Relaxed structures: I-43m Li3NbO4(110) on R-3m NaErS2(10-14)

2 cells of Li3NbO4(110) on 3 of NaErS2(10-14), with [001] along [20-2-1]; the film is strained by −0.7% and −4.9% in the plane and +2.4% along its normal. The learned potential PET-MAD placed the film on the substrate, for up to three pairs of terminations. DFT then relaxed up to 6 Å on each side of the interface, with the rest of the substrate held and the rest of the film rigid, and the same atoms of each slab alone.

The interface (21 Er, 72 Li, 21 Na, 24 Nb, 96 O and 42 S atoms), relaxed in r2SCAN+rVV10:
276
Lattice="0 7.9543 0 -11.7419 0 0 0 0 50.4" pbc="T T F"
S -9.782 6.401 6.601
S -5.868 6.401 6.601
S -1.954 6.401 6.601
Na -11.739 4.329 6.727
Na -7.825 4.329 6.727
Na -3.911 4.329 6.727
S -9.784 2.152 6.807
S -5.87 2.152 6.807
S -1.956 2.152 6.807
Er -7.827 0.222 6.895
Er -3.913 0.222 6.895
Er 0.001 0.222 6.895
S -7.828 0.381 9.54
S -3.914 0.381 9.54
S 0 0.381 9.54
Er -9.785 2.307 9.54
Er -5.871 2.307 9.54
Er -1.957 2.307 9.54
Na -9.786 6.241 9.533
Na -5.872 6.241 9.533
Na -1.958 6.241 9.533
S -7.829 4.182 9.633
S -3.915 4.182 9.633
S -0.001 4.182 9.633
S -9.785 2.354 12.308
S -5.871 2.354 12.308
S -1.957 2.354 12.308
Na -7.828 0.251 12.387
Na -3.914 0.251 12.387
Na 0 0.251 12.387
Er -7.828 4.228 12.387
Er -3.914 4.228 12.387
Er 0 4.228 12.387
S -9.785 6.102 12.466
S -5.871 6.102 12.466
S -1.957 6.102 12.466
S -7.828 4.28 15.097
S -3.914 4.28 15.097
S 0 4.28 15.097
Na -9.785 2.177 15.177
Na -5.871 2.177 15.177
Na -1.957 2.177 15.177
Er -9.785 6.154 15.177
Er -5.871 6.154 15.177
Er -1.957 6.154 15.177
S -7.828 0.073 15.256
S -3.914 0.073 15.256
S 0 0.073 15.256
S -9.785 6.206 17.887
S -5.871 6.206 17.887
S -1.957 6.206 17.887
Er -7.828 0.125 17.966
Er -3.914 0.125 17.966
Er 0 0.125 17.966
S -9.785 1.999 18.045
S -5.871 1.999 18.045
S -1.957 1.999 18.045
Na -7.828 4.103 17.966
Na -3.914 4.103 17.966
Na 0 4.103 17.966
S -7.828 0.193 20.699
S -3.912 0.175 20.663
S -0.001 0.175 20.663
Na -1.957 6.02 20.748
Er -9.819 2.036 20.771
Er -5.837 2.036 20.771
Er -1.957 2.058 20.794
S -7.828 3.916 20.766
S -3.895 3.917 20.841
S -0.018 3.917 20.841
Na -9.787 6.035 20.764
Na -5.869 6.035 20.764
Er -7.827 3.963 23.331
Na -11.644 7.886 23.419
Na -4.012 7.886 23.419
S -9.84 2.192 23.497
S -5.815 2.192 23.497
S -1.957 5.975 23.545
S -1.956 2.068 23.576
Er -3.859 4.136 23.576
Er -0.054 4.136 23.576
S -9.728 5.786 23.643
S -5.927 5.786 23.644
Na -7.827 0.09 23.748
O -3.485 3.99 25.803
O -0.427 3.99 25.803
O -9.297 0.098 25.907
O -6.356 0.098 25.907
Li -9.532 6.185 25.949
Li -6.122 6.185 25.95
Li -3.648 2.1 25.954
Li -0.263 2.1 25.954
Nb -1.956 4.058 26.888
Nb -7.827 0.067 26.969
O -1.956 2.142 27.128
O -7.827 6.074 27.16
Li -10.626 0.101 27.331
Li -5.028 0.1 27.33
Li -10.842 4.072 27.288
Li -4.811 4.072 27.289
O -10.768 2.064 27.406
O -4.885 2.063 27.406
O -10.769 6.041 27.383
O -4.885 6.041 27.383
O -1.956 6.029 27.415
Li -1.955 0.208 27.5
O -7.827 2.106 27.485
Li -7.826 4.2 27.547
O -3.408 0.064 28.733
O -0.503 0.064 28.733
Li -3.342 2.023 28.75
O -3.273 4.116 28.692
O -0.639 4.116 28.692
Li -9.198 5.994 28.75
Li -6.455 5.994 28.75
O -9.172 0.146 28.779
O -6.481 0.146 28.778
Li -0.569 2.023 28.75
Nb -9.518 2.198 28.778
Nb -6.135 2.198 28.777
O -9.303 4.058 28.771
O -6.35 4.058 28.771
Nb -3.652 6.16 28.76
Nb -0.26 6.16 28.76
O -1.956 6.012 30.124
Li -1.955 0.187 30.238
O -7.827 2.053 30.161
O -1.956 2.13 30.234
O -10.857 6.061 30.242
O -4.795 6.062 30.242
O -10.682 2.097 30.254
O -4.97 2.096 30.254
Li -7.826 4.165 30.258
O -7.827 6.101 30.255
Li -10.863 0.129 30.457
Li -4.789 0.129 30.458
Nb -1.956 3.974 30.478
Li -10.629 4.102 30.471
Li -5.024 4.102 30.47
Nb -7.827 7.951 30.484
O -9.251 0.106 31.695
O -6.403 0.105 31.694
Li -3.575 2.063 31.693
Li -0.332 2.065 31.692
O -3.38 4.083 31.695
O -0.532 4.082 31.694
Li -9.446 6.04 31.693
Li -6.203 6.042 31.692
O -3.38 0.106 31.884
O -0.53 0.104 31.882
Li -9.447 2.063 31.886
Li -6.201 2.066 31.884
O -9.251 4.083 31.884
O -6.401 4.081 31.882
Li -3.576 6.04 31.886
Li -0.33 6.043 31.884
Li -10.658 0.127 33.136
Li -4.991 0.123 33.137
Nb -7.825 3.963 33.096
Li -10.862 4.1 33.137
Li -4.787 4.104 33.136
Nb -1.954 7.94 33.096
O -7.827 2.12 33.314
O -1.956 6.097 33.314
Li -7.821 0.194 33.352
O -10.83 2.083 33.361
O -4.823 2.085 33.362
Li -1.95 4.171 33.352
O -10.694 6.062 33.362
O -4.959 6.061 33.361
O -1.953 2.048 33.458
O -7.824 6.026 33.458
O -9.274 0.062 34.816
O -6.375 0.066 34.816
O -3.281 0.137 34.816
O -0.64 0.142 34.815
Li -9.216 1.98 34.815
Li -6.441 1.984 34.817
Nb -3.647 2.201 34.815
Nb -0.266 2.204 34.815
O -3.403 4.039 34.816
O -0.504 4.043 34.816
O -9.152 4.114 34.816
O -6.511 4.119 34.815
Li -3.345 5.957 34.815
Li -0.57 5.961 34.817
Nb -9.518 6.178 34.815
Nb -6.137 6.182 34.815
O -1.953 2.049 36.172
O -7.824 6.026 36.172
Li -7.821 0.194 36.278
O -10.831 2.083 36.269
O -7.827 2.121 36.317
O -4.82 2.084 36.272
Li -1.95 4.171 36.278
O -10.691 6.062 36.272
O -4.96 6.061 36.269
O -1.956 6.098 36.317
Li -10.657 0.126 36.496
Li -4.99 0.123 36.494
Nb -7.827 3.964 36.535
Li -10.861 4.1 36.494
Li -4.786 4.103 36.496
Nb -1.956 7.941 36.535
O -3.38 0.106 37.748
O -0.532 0.105 37.748
Li -9.446 2.063 37.746
Li -6.203 2.065 37.746
O -9.251 4.083 37.748
O -6.403 4.082 37.748
Li -3.575 6.04 37.746
Li -0.332 6.042 37.746
O -9.251 0.106 37.938
O -6.401 0.104 37.935
Li -3.576 2.063 37.939
Li -0.33 2.066 37.937
O -3.38 4.083 37.938
O -0.53 4.081 37.935
Li -9.447 6.04 37.939
Li -6.201 6.043 37.937
Li -10.871 0.131 39.153
Li -4.782 0.132 39.153
Nb -1.954 3.968 39.154
Li -10.653 4.109 39.153
Li -5 4.108 39.153
Nb -7.825 7.945 39.154
Li -1.954 0.191 39.371
O -10.679 2.094 39.374
O -4.973 2.092 39.373
O -1.957 2.121 39.385
Li -7.825 4.168 39.371
O -10.844 6.069 39.373
O -7.828 6.098 39.385
O -4.808 6.071 39.374
O -7.826 2.049 39.479
O -1.955 6.027 39.479
Nb -9.514 2.198 40.839
Nb -6.137 2.196 40.839
Nb -3.644 6.175 40.839
Nb -0.266 6.173 40.839
O -6.501 0.148 40.882
O -3.417 0.08 40.861
O -0.489 0.08 40.863
O -9.153 0.15 40.884
Li -3.33 2.026 40.867
Li -0.583 2.027 40.87
O -9.288 4.057 40.861
O -6.36 4.057 40.863
O -3.282 4.127 40.884
O -0.63 4.126 40.882
Li -9.2 6.003 40.867
Li -6.454 6.005 40.87
Li -1.952 0.235 42.068
Li -7.823 4.212 42.068
O -10.752 2.072 42.222
O -7.827 2.094 42.182
O -4.899 2.066 42.218
O -10.77 6.043 42.218
O -4.881 6.05 42.222
O -1.956 6.071 42.182
Li -10.613 0.102 42.284
Li -5.043 0.101 42.286
Li -10.914 4.078 42.286
Li -4.742 4.079 42.284
O -1.954 2.095 42.559
O -7.825 6.072 42.559
Nb -7.829 0.108 42.759
Nb -1.958 4.086 42.759
Li -3.655 2.196 43.564
Li -0.254 2.206 43.568
Li -9.526 6.173 43.564
Li -6.125 6.183 43.568
O -9.336 0.05 43.778
O -6.321 0.061 43.779
O -3.465 4.027 43.778
O -0.45 4.038 43.779

The strained slab of I-43m Li3NbO4(110) alone (72 Li, 24 Nb and 96 O atoms), relaxed in r2SCAN+rVV10:
192
Lattice="0 7.9543 0 -11.7419 0 0 0 0 32" pbc="T T F"
O -9.33 0.064 7.038
O -6.325 0.058 7.036
O -0.453 4.049 7.037
O -3.46 4.055 7.039
Li -3.657 2.218 7.221
Li -0.255 2.214 7.221
Li -9.529 6.185 7.223
Li -6.126 6.182 7.223
Nb -7.827 0.111 8.061
Nb -1.956 4.095 8.061
O -1.957 2.113 8.263
O -7.828 6.085 8.266
Li -10.633 0.11 8.52
Li -5.021 0.109 8.518
Li -10.893 4.088 8.521
Li -4.762 4.089 8.523
O -10.755 2.076 8.588
O -7.827 2.097 8.631
O -4.9 2.076 8.586
O -10.77 6.052 8.589
O -4.885 6.051 8.591
O -1.956 6.078 8.633
Li -1.956 0.237 8.73
Li -7.827 4.212 8.732
O -3.42 0.086 9.948
O -0.492 0.085 9.948
O -9.158 0.155 9.932
O -6.497 0.155 9.93
Li -3.336 2.037 9.937
Li -0.578 2.037 9.934
O -9.291 4.061 9.949
O -6.363 4.061 9.949
O -3.286 4.133 9.932
O -0.626 4.133 9.931
Li -9.207 6.012 9.939
Li -6.448 6.013 9.938
Nb -9.514 2.2 9.968
Nb -6.14 2.199 9.967
Nb -3.643 6.178 9.969
Nb -0.269 6.178 9.969
O -7.827 2.059 11.332
O -1.955 6.037 11.334
Li -1.955 0.2 11.44
O -10.674 2.102 11.439
O -4.978 2.101 11.438
O -1.956 2.133 11.427
Li -7.826 4.176 11.44
O -10.849 6.079 11.439
O -7.827 6.11 11.428
O -4.803 6.08 11.441
Nb -7.827 0.001 11.662
Li -10.875 0.138 11.65
Li -4.777 0.138 11.652
Nb -1.956 3.979 11.662
Li -10.648 4.115 11.652
Li -5.004 4.115 11.65
O -9.251 0.115 12.88
O -6.403 0.114 12.879
Li -3.575 2.072 12.878
Li -0.332 2.074 12.877
O -3.38 4.092 12.88
O -0.532 4.091 12.879
Li -9.446 6.049 12.878
Li -6.203 6.051 12.877
O -3.381 0.115 13.07
O -0.53 0.113 13.067
Li -9.447 2.072 13.071
Li -6.201 2.075 13.069
O -9.252 4.092 13.07
O -6.401 4.09 13.067
Li -3.576 6.049 13.071
Li -0.33 6.052 13.069
Li -10.658 0.136 14.321
Li -4.991 0.132 14.322
Nb -7.825 3.972 14.281
Li -10.862 4.109 14.322
Li -4.787 4.113 14.321
Nb -1.954 7.949 14.281
Li -7.821 0.203 14.537
O -10.83 2.092 14.547
O -7.827 2.129 14.499
O -4.823 2.094 14.547
Li -1.95 4.18 14.537
O -10.694 6.071 14.547
O -4.959 6.069 14.547
O -1.956 6.106 14.499
O -1.954 2.057 14.643
O -7.825 6.034 14.643
O -9.274 0.07 16.001
O -6.375 0.075 16.001
O -3.282 0.145 16.001
O -0.64 0.151 16
Li -9.216 1.989 16.001
Li -6.441 1.993 16.002
Nb -3.647 2.21 16
Nb -0.266 2.213 16
O -3.403 4.048 16.001
O -9.153 4.123 16.001
O -6.511 4.128 16
O -0.504 4.052 16.001
Li -3.345 5.966 16.001
Li -0.571 5.97 16.002
Nb -9.518 6.187 16
Nb -6.137 6.191 16
O -1.953 2.058 17.357
O -7.824 6.035 17.357
Li -7.821 0.203 17.463
O -10.831 2.092 17.454
O -7.827 2.13 17.502
O -4.82 2.093 17.457
Li -1.95 4.18 17.463
O -10.691 6.07 17.457
O -4.96 6.069 17.454
O -1.956 6.107 17.502
Li -10.658 0.135 17.681
Li -4.99 0.132 17.679
Nb -7.828 3.973 17.72
Li -10.861 4.109 17.679
Li -4.787 4.112 17.681
Nb -1.957 7.95 17.72
O -3.38 0.115 18.933
O -0.532 0.114 18.933
Li -9.446 2.072 18.931
Li -6.203 2.074 18.931
O -9.251 4.092 18.933
O -6.403 4.091 18.933
Li -3.575 6.049 18.931
Li -0.332 6.051 18.931
O -9.252 0.115 19.123
O -6.401 0.113 19.121
Li -3.576 2.072 19.124
Li -0.33 2.075 19.122
O -3.381 4.092 19.123
O -0.53 4.09 19.121
Li -9.447 6.049 19.124
Li -6.201 6.052 19.122
Nb -7.825 -0.001 20.339
Li -10.871 0.14 20.338
Li -4.782 0.141 20.338
Nb -1.954 3.977 20.339
Li -10.653 4.118 20.338
Li -5 4.117 20.338
Li -1.954 0.2 20.556
O -10.679 2.103 20.559
O -4.973 2.101 20.558
O -1.957 2.13 20.57
Li -7.825 4.177 20.556
O -10.844 6.078 20.558
O -7.828 6.107 20.57
O -4.808 6.08 20.559
O -7.826 2.058 20.664
O -1.955 6.035 20.664
O -3.417 0.089 22.046
O -0.489 0.089 22.048
Nb -9.515 2.207 22.024
Nb -6.138 2.205 22.024
O -9.288 4.066 22.046
O -6.36 4.066 22.048
Nb -3.644 6.184 22.024
Nb -0.267 6.182 22.024
O -9.153 0.159 22.069
O -6.501 0.157 22.067
Li -3.33 2.035 22.052
Li -0.583 2.036 22.055
O -3.282 4.136 22.069
O -0.63 4.135 22.067
Li -9.201 6.012 22.052
Li -6.454 6.013 22.055
Li -1.952 0.244 23.253
Li -7.823 4.221 23.253
O -10.752 2.081 23.408
O -7.827 2.103 23.367
O -4.899 2.075 23.404
O -10.77 6.052 23.404
O -4.881 6.059 23.408
O -1.956 6.08 23.367
Li -10.613 0.111 23.469
Li -5.043 0.11 23.471
Li -10.914 4.087 23.471
Li -4.742 4.088 23.469
O -1.954 2.103 23.744
O -7.825 6.081 23.744
Nb -7.829 0.117 23.945
Nb -1.958 4.095 23.945
Li -3.655 2.205 24.749
Li -9.526 6.182 24.749
Li -0.254 2.215 24.753
Li -6.125 6.192 24.753
O -9.336 0.059 24.964
O -6.321 0.07 24.964
O -3.465 4.036 24.964
O -0.45 4.047 24.964

The interface (21 Er, 72 Li, 21 Na, 24 Nb, 96 O and 42 S atoms), relaxed in r2SCAN+rVV10:
276
Lattice="0 7.9543 0 -11.7419 0 0 0 0 50.4" pbc="T T F"
S -9.782 6.401 6.593
S -5.868 6.401 6.593
S -1.954 6.401 6.593
Na -11.739 4.329 6.72
Na -7.825 4.329 6.72
Na -3.911 4.329 6.72
S -9.784 2.152 6.8
S -5.87 2.152 6.8
S -1.956 2.152 6.8
Er -7.827 0.222 6.887
Er -3.913 0.222 6.887
Er 0.001 0.222 6.887
S -7.828 0.381 9.533
S -3.914 0.381 9.533
S 0 0.381 9.533
Er -9.785 2.307 9.533
Er -5.871 2.307 9.533
Er -1.957 2.307 9.533
Na -9.786 6.241 9.526
Na -5.872 6.241 9.526
Na -1.958 6.241 9.526
S -7.829 4.182 9.625
S -3.915 4.182 9.625
S -0.001 4.182 9.625
S -9.785 2.354 12.301
S -5.871 2.354 12.301
S -1.957 2.354 12.301
Na -7.828 0.251 12.38
Na -3.914 0.251 12.38
Na 0 0.251 12.38
Er -7.828 4.228 12.38
Er -3.914 4.228 12.38
Er 0 4.228 12.38
S -9.785 6.102 12.459
S -5.871 6.102 12.459
S -1.957 6.102 12.459
S -7.828 4.28 15.09
S -3.914 4.28 15.09
S 0 4.28 15.09
S -7.828 0.073 15.248
S -3.914 0.073 15.248
S 0 0.073 15.248
Na -9.785 2.177 15.169
Na -5.871 2.177 15.169
Na -1.957 2.177 15.169
Er -9.785 6.154 15.169
Er -5.871 6.154 15.169
Er -1.957 6.154 15.169
S -9.785 6.206 17.879
S -5.871 6.206 17.879
S -1.957 6.206 17.879
Er -7.828 0.125 17.959
Er -3.914 0.125 17.959
Er 0 0.125 17.959
S -9.785 1.999 18.038
S -5.871 1.999 18.038
S -1.957 1.999 18.038
Na -7.828 4.103 17.959
Na -3.914 4.103 17.959
Na 0 4.103 17.959
S -11.734 0.19 20.664
S -7.842 0.204 20.692
S -3.913 0.19 20.654
Er -9.818 2.059 20.749
S -7.832 3.949 20.729
Er -5.854 2.046 20.751
Er -1.942 2.071 20.778
Na -5.837 6.046 20.779
Na -1.989 6.035 20.782
Na -9.796 6.051 20.773
S -3.895 3.906 20.872
S -0.02 3.944 20.852
Er -7.835 4.064 23.286
Na -4.041 0.054 23.395
S -5.919 2.174 23.444
Na -11.629 7.872 23.433
S -1.878 2.055 23.536
S -9.829 2.255 23.517
Er -3.874 3.93 23.633
Er -0.061 4.225 23.605
S -2.075 5.994 23.615
S -9.734 5.826 23.656
S -5.836 5.753 23.722
Na -7.857 0.032 23.778
Li -0.724 2.095 25.814
O -0.521 3.979 25.79
O -3.475 4.126 25.837
O -6.453 0.08 25.878
O -9.309 0.187 25.901
Li -9.537 2.045 25.908
Li -3.591 6.06 25.858
Li -6.401 6.201 25.92
Nb -7.868 0.33 26.993
Nb -1.974 4.259 26.96
Li -10.712 0.012 27.178
Li -5.083 0.242 27.195
O -10.915 2.092 27.216
O -7.963 2.199 27.21
Li -4.876 4.013 27.201
Li -10.885 4.188 27.189
O -2.061 6.09 27.191
O -4.969 6.119 27.272
O -4.876 2.127 27.423
O -1.934 2.108 27.365
O -10.747 6.09 27.434
O -7.78 6.089 27.419
Li -1.962 7.944 27.539
Li -7.826 4.014 27.555
Nb -3.629 2.008 28.738
Li -6.415 2.225 28.725
O -3.249 4.066 28.707
O -0.624 4.073 28.671
Nb -9.487 5.995 28.743
Li -0.509 6.172 28.749
O -9.146 0.095 28.782
O -6.47 0.112 28.754
O -3.394 0.151 28.768
O -0.486 0.154 28.75
Nb -0.254 2.004 28.75
Li -9.187 2.226 28.802
O -9.28 4.133 28.784
O -6.327 4.151 28.764
Nb -6.118 6.01 28.774
Li -3.343 6.178 28.778
O -1.882 2.174 30.108
O -7.747 6.144 30.139
Li -1.923 0.042 30.24
O -10.792 2.135 30.18
O -4.745 2.133 30.249
Li -7.786 4.036 30.248
O -10.629 6.098 30.249
O -4.904 6.104 30.206
O -1.912 6.057 30.234
O -7.783 2.1 30.259
Li -10.805 0.096 30.431
Li -4.729 0.123 30.447
Li -10.571 4.104 30.446
Li -4.97 4.081 30.438
Nb -7.776 0.25 30.472
Nb -1.907 4.215 30.47
O -9.2 0.132 31.684
O -6.351 0.133 31.683
Li -6.151 2.15 31.681
Li -9.394 2.152 31.682
O -3.329 4.109 31.684
O -0.48 4.11 31.683
Li -3.523 6.129 31.682
Li -0.28 6.127 31.681
O -3.329 0.132 31.873
O -0.478 0.134 31.871
Li -0.278 2.149 31.872
Li -3.525 2.152 31.874
O -9.2 4.109 31.873
O -6.349 4.111 31.871
Li -9.396 6.129 31.874
Li -6.149 6.127 31.872
Li -10.606 0.111 33.124
Li -4.939 0.115 33.126
Nb -1.903 0.252 33.085
Li -10.81 4.092 33.126
Li -4.735 4.088 33.124
Nb -7.774 4.229 33.085
Li -7.769 0.044 33.341
O -1.904 2.095 33.303
Li -1.898 4.021 33.341
O -7.775 6.072 33.303
O -10.643 2.13 33.351
O -4.907 2.132 33.35
O -7.773 2.167 33.446
O -10.778 6.109 33.35
O -4.771 6.107 33.351
O -1.902 6.144 33.446
O -3.23 0.101 34.804
O -0.588 0.096 34.804
O -9.223 0.176 34.804
O -6.324 0.172 34.805
Nb -9.466 2.014 34.803
Nb -6.085 2.01 34.804
Li -3.293 2.235 34.804
Li -0.519 2.231 34.806
O -9.101 4.078 34.804
O -6.459 4.073 34.804
O -0.453 4.149 34.805
O -3.352 4.153 34.804
Nb -3.595 5.991 34.803
Nb -0.214 5.988 34.804
Li -9.165 6.212 34.804
Li -6.39 6.208 34.806
O -7.772 2.166 36.16
O -1.901 6.144 36.16
Li -7.769 0.044 36.266
O -10.639 2.131 36.261
O -4.908 2.132 36.258
O -1.905 2.094 36.306
Li -1.898 4.021 36.266
O -10.779 6.109 36.258
O -7.776 6.071 36.306
O -4.768 6.108 36.261
Li -10.606 0.112 36.485
Li -4.938 0.115 36.483
Nb -1.905 0.251 36.524
Li -10.809 4.092 36.483
Li -4.735 4.089 36.485
Nb -7.776 4.228 36.524
O -3.329 0.132 37.737
O -0.48 0.133 37.736
Li -0.28 2.15 37.734
Li -3.523 2.152 37.735
O -9.2 4.109 37.737
O -6.351 4.11 37.736
Li -9.394 6.129 37.735
Li -6.151 6.127 37.734
O -9.2 0.132 37.927
O -6.349 0.134 37.924
Li -6.149 2.149 37.926
Li -9.396 2.152 37.928
O -3.329 4.109 37.927
O -0.478 4.111 37.924
Li -3.525 6.129 37.928
Li -0.278 6.127 37.926
Li -4.717 0.126 39.148
Nb -7.774 0.254 39.143
Li -10.588 4.104 39.148
Nb -1.903 4.232 39.143
Li -10.818 0.085 39.156
Li -4.947 4.062 39.156
Li -1.919 0.047 39.348
Li -7.79 4.024 39.348
O -10.775 2.125 39.391
O -7.785 2.097 39.357
O -4.754 2.123 39.35
O -10.625 6.1 39.35
O -4.904 6.102 39.391
O -1.914 6.074 39.357
O -1.881 2.166 39.479
O -7.752 6.143 39.479
O -3.404 0.148 40.808
O -0.461 0.166 40.831
Nb -0.255 2.025 40.799
Li -9.187 2.206 40.809
O -9.274 4.125 40.808
O -6.332 4.143 40.831
Nb -6.126 6.002 40.799
Li -3.316 6.183 40.809
O -9.135 0.079 40.87
O -6.489 0.094 40.877
Nb -3.631 2.005 40.854
Li -6.437 2.2 40.923
O -3.264 4.056 40.87
O -0.618 4.072 40.877
Nb -9.502 5.982 40.854
Li -0.566 6.177 40.923
Li -7.821 3.976 41.991
Li -1.95 7.954 41.991
O -4.871 2.115 42.185
O -1.929 2.087 42.233
O -10.742 6.093 42.185
O -7.8 6.064 42.233
O -10.888 2.134 42.334
O -5.017 6.111 42.334
Li -10.675 0.038 42.358
Li -5.146 0.252 42.4
O -7.925 2.165 42.414
Li -4.804 4.015 42.358
Li -11.017 4.229 42.4
O -2.054 6.142 42.414
Nb -7.887 0.284 42.705
Nb -2.016 4.261 42.705
Li -9.477 2.131 43.524
Li -3.606 6.108 43.524
Li -0.575 2.161 43.605
Li -6.445 6.138 43.605
O -9.37 0.288 43.757
O -0.579 3.958 43.793
O -3.499 4.265 43.757
O -6.45 7.936 43.793

The strained slab of I-43m Li3NbO4(110) alone (72 Li, 24 Nb and 96 O atoms), relaxed in r2SCAN+rVV10:
192
Lattice="0 7.9543 0 -11.7419 0 0 0 0 32" pbc="T T F"
O -6.449 0.027 7.01
O -0.578 4.003 7.01
O -9.361 0.299 7.052
O -3.489 4.276 7.051
Li -0.576 2.199 7.171
Li -6.447 6.177 7.171
Li -9.478 2.135 7.268
Li -3.607 6.112 7.268
Nb -7.88 0.308 8.106
Nb -2.009 4.285 8.105
Li -10.709 0.059 8.421
Li -5.115 0.27 8.396
O -7.929 2.185 8.396
Li -4.838 4.036 8.42
Li -10.986 4.247 8.396
O -2.058 6.162 8.396
O -10.892 2.162 8.459
O -5.021 6.139 8.459
O -4.872 2.146 8.617
O -1.927 2.125 8.568
O -10.743 6.123 8.617
O -7.798 6.102 8.568
Li -1.952 0.03 8.787
Li -7.822 4.006 8.787
O -9.139 0.106 9.945
O -6.486 0.122 9.924
Nb -3.63 2.038 9.943
Li -6.425 2.226 9.891
O -3.268 4.084 9.945
O -0.615 4.099 9.924
Nb -9.501 6.015 9.942
Li -0.554 6.203 9.891
O -3.401 0.177 9.986
O -0.466 0.195 9.963
Nb -0.26 2.055 9.996
Li -9.192 2.23 9.992
O -9.271 4.154 9.986
O -6.337 4.172 9.963
Nb -6.131 6.032 9.996
Li -3.321 6.207 9.992
O -1.88 2.188 11.321
O -7.751 6.165 11.321
Li -1.921 0.073 11.449
O -7.786 2.119 11.445
O -4.753 2.146 11.449
O -10.778 2.152 11.404
Li -7.792 4.05 11.449
O -10.624 6.123 11.449
O -4.907 6.129 11.403
O -1.915 6.097 11.445
Li -10.82 0.115 11.631
Li -4.715 0.152 11.648
Li -10.586 4.13 11.648
Li -4.949 4.092 11.631
Nb -7.777 0.277 11.663
Nb -1.907 4.254 11.662
O -9.2 0.156 12.88
O -6.351 0.157 12.88
Li -9.394 2.176 12.878
Li -6.152 2.174 12.878
O -3.329 4.133 12.88
O -0.48 4.134 12.88
Li -3.523 6.153 12.878
Li -0.281 6.151 12.878
O -3.329 0.156 13.07
O -0.479 0.158 13.068
Li -3.525 2.175 13.071
Li -0.278 2.173 13.069
O -9.2 4.133 13.07
O -6.35 4.135 13.068
Li -9.396 6.152 13.071
Li -6.149 6.15 13.069
Li -10.606 0.135 14.321
Li -4.939 0.139 14.322
Nb -1.903 0.276 14.282
Li -10.81 4.116 14.322
Li -4.735 4.112 14.321
Nb -7.774 4.253 14.282
Li -7.769 0.068 14.537
O -1.905 2.119 14.499
O -10.643 2.154 14.547
O -4.908 2.155 14.547
Li -1.898 4.045 14.537
O -10.779 6.133 14.547
O -7.776 6.096 14.499
O -4.772 6.131 14.547
O -7.773 2.19 14.643
O -1.902 6.168 14.643
O -3.23 0.125 16.001
O -0.588 0.119 16
O -9.223 0.2 16.001
O -6.324 0.196 16.002
Nb -9.466 2.038 16
Nb -6.085 2.034 16
Li -3.294 2.259 16.001
Li -0.519 2.255 16.002
O -9.101 4.102 16.001
O -6.459 4.097 16
O -3.352 4.177 16.001
O -0.453 4.173 16.002
Nb -3.595 6.015 16
Nb -0.214 6.011 16
Li -9.165 6.236 16.001
Li -6.39 6.232 16.002
O -7.772 2.19 17.357
O -1.901 6.167 17.357
Li -7.77 0.068 17.463
O -1.905 2.118 17.502
O -10.639 2.154 17.457
O -4.908 2.155 17.454
Li -1.899 4.045 17.463
O -10.779 6.133 17.454
O -7.776 6.095 17.502
O -4.768 6.132 17.457
Li -10.606 0.136 17.682
Li -4.939 0.138 17.679
Nb -1.905 0.275 17.72
Li -10.81 4.116 17.679
Li -4.735 4.113 17.682
Nb -7.776 4.252 17.72
O -3.329 0.156 18.934
O -0.48 0.157 18.933
Li -3.523 2.176 18.931
Li -0.281 2.174 18.931
O -9.2 4.133 18.934
O -6.351 4.134 18.933
Li -9.394 6.153 18.931
Li -6.152 6.151 18.931
O -9.2 0.156 19.123
O -6.35 0.158 19.121
Li -9.396 2.175 19.124
Li -6.149 2.173 19.122
O -3.329 4.133 19.123
O -0.479 4.135 19.121
Li -3.525 6.152 19.124
Li -0.278 6.15 19.122
Li -4.717 0.15 20.345
Nb -7.774 0.278 20.34
Li -10.588 4.127 20.345
Nb -1.903 4.255 20.34
Li -10.819 0.108 20.353
Li -4.947 4.086 20.353
Li -1.92 0.071 20.544
O -4.754 2.147 20.547
Li -7.791 4.048 20.544
O -10.625 6.124 20.547
O -10.775 2.149 20.588
O -7.786 2.12 20.553
O -4.904 6.126 20.588
O -1.915 6.098 20.553
O -1.881 2.19 20.675
O -7.752 6.167 20.675
O -3.404 0.172 22.004
O -0.461 0.189 22.027
Nb -0.255 2.049 21.995
Li -9.187 2.23 22.005
O -9.275 4.149 22.004
O -6.332 4.167 22.027
Nb -6.126 6.026 21.995
Li -3.316 6.207 22.005
O -9.135 0.103 22.067
O -6.489 0.118 22.073
Nb -3.631 2.029 22.05
Li -6.437 2.223 22.119
O -3.264 4.08 22.067
O -0.619 4.095 22.073
Nb -9.502 6.006 22.05
Li -0.566 6.201 22.119
Li -1.95 0.023 23.187
Li -7.821 4 23.187
O -4.871 2.139 23.381
O -1.929 2.111 23.429
O -10.742 6.116 23.381
O -7.8 6.088 23.429
O -10.888 2.158 23.531
O -5.017 6.135 23.531
Li -10.675 0.062 23.554
Li -5.146 0.276 23.597
O -7.925 2.189 23.61
Li -4.804 4.039 23.554
Li -11.017 4.253 23.597
O -2.054 6.166 23.61
Nb -7.888 0.308 23.901
Nb -2.017 4.285 23.901
Li -9.477 2.155 24.72
Li -3.607 6.132 24.72
Li -0.575 2.185 24.802
Li -6.446 6.162 24.802
O -6.45 0.005 24.989
O -9.37 0.311 24.953
O -0.58 3.982 24.989
O -3.499 4.289 24.953
